Relaxed surfaces of Ti5C4O2 (R-3m)

Miller indices refer to the conventional cell with roughly a = 3.0 Å, c = 44.2 Å. A slab's termination, or an adsorbate's site, needn't be the most stable one. Unless it was free, the lattice is the bulk crystal's, which may come from another functional.

A (0001) slab (4 C, 2 O and 5 Ti atoms), relaxed in r2SCAN:
11
Lattice="3.0385 0 0 -1.5193 2.6315 0 0 0 26.6276" pbc="T T F"
O 0 0 7.351
Ti 1.519 0.877 8.24
C 0 1.754 9.552
Ti 0 0 10.8
C 1.519 0.877 12.058
Ti 0 1.754 13.314
C 0 0 14.57
Ti 1.519 0.877 15.827
C 0 1.754 17.076
Ti 0 0 18.388
O 1.519 0.877 19.277
